Relaxed surfaces of HgCd3Te4 (P-43m)

Miller indices refer to the conventional cell with roughly a = 6.6 Å. A slab's termination, or an adsorbate's site, needn't be the most stable one. Unless it was free, the lattice is the bulk crystal's, which may come from another functional.

A (100) slab (6 Cd, 2 Hg and 8 Te atoms), relaxed in r2SCAN+rVV10:
16
Lattice="6.5193 0 0 0 6.5193 0 0 0 27.4186" pbc="T T F"
Cd 3.26 0 8.706
Te 5.117 1.877 8.737
Te 1.402 4.643 8.737
Hg 0 0 10.407
Cd 3.26 3.26 10.431
Te 1.676 1.587 12.084
Te 4.844 4.932 12.084
Cd 0 3.26 13.609
Cd 3.26 0 13.81
Te 4.932 1.676 15.334
Te 1.587 4.844 15.334
Hg 0 0 17.012
Cd 3.26 3.26 16.988
Te 1.877 1.402 18.681
Cd 0 3.26 18.713
Te 4.643 5.117 18.681

A (100) slab (6 Cd, 2 Hg and 8 Te atoms), relaxed in r2SCAN+rVV10 with the first 8 atoms held:
16
Lattice="6.5193 0 0 0 6.5193 0 0 0 25.7845" pbc="T T F"
Te 4.885 1.634 10.441
Te 1.634 4.885 10.441
Hg 0 0 12.075
Cd 3.26 3.26 12.075
Te 1.634 1.634 13.709
Te 4.885 4.885 13.709
Cd 3.26 0 15.335
Cd 0 3.26 15.335
Te 2.264 2.264 7.184
Te 4.256 4.256 7.184
Cd 3.26 0 8.776
Cd 0 3.26 8.776
Te 5.123 1.396 17.017
Te 1.396 5.123 17.017
Cd 3.26 3.26 17.089
Hg 0 0 20.298

A (331) slab (21 Cd, 7 Hg and 28 Te atoms), relaxed in r2SCAN+rVV10 with the first 24 atoms held:
56
Lattice="9.2196 0 0 4.6098 20.0938 0 0 0 23.7325" pbc="T T F"
Te 2.311 2.64 10.185
Te 6.909 2.64 10.185
Te 4.61 12.694 10.193
Te 9.22 12.696 10.181
Cd 4.61 4.23 10.56
Hg 9.22 4.23 10.56
Cd 6.915 14.277 10.56
Cd 11.525 14.277 10.56
Te 2.311 8.985 11.681
Te 6.909 8.985 11.681
Te 4.61 19.039 11.688
Te 9.22 19.042 11.677
Cd 2.305 0.529 12.056
Cd 6.915 0.529 12.056
Cd 4.61 10.576 12.056
Hg 9.22 10.576 12.056
Te 4.61 5.293 13.172
Te 9.22 5.291 13.184
Te 6.909 15.331 13.176
Te 11.53 15.331 13.176
Cd 2.305 6.874 13.551
Cd 6.915 6.874 13.551
Cd 4.61 16.921 13.551
Hg 9.22 16.921 13.551
Te 4.61 19.844 7.026
Te 2.293 9.782 7.054
Te 6.927 9.782 7.054
Te 9.22 19.84 7.059
Cd 2.297 0.778 8.092
Cd 6.922 0.778 8.092
Hg 4.61 10.806 8.076
Cd 9.22 10.839 8.1
Te 4.61 6.193 8.629
Te 9.22 6.154 8.582
Te 6.958 16.18 8.565
Te 11.482 16.18 8.565
Hg 4.61 17.636 8.832
Cd 2.292 7.697 8.995
Cd 6.928 7.697 8.995
Cd 9.22 17.764 8.992
Cd 9.22 2.886 14.421
Cd 6.865 12.932 14.417
Cd 11.574 12.932 14.417
Hg 4.61 2.929 14.465
Te 2.31 1.444 14.864
Te 6.91 1.444 14.864
Te 4.61 11.426 14.87
Te 9.22 11.575 14.896
Cd 9.22 8.98 15.822
Hg 4.61 8.785 15.941
Cd 6.918 18.926 15.863
Cd 11.521 18.926 15.863
Te 2.247 7.491 16.342
Te 6.973 7.491 16.342
Te 4.61 17.536 16.347
Te 9.22 17.527 16.36
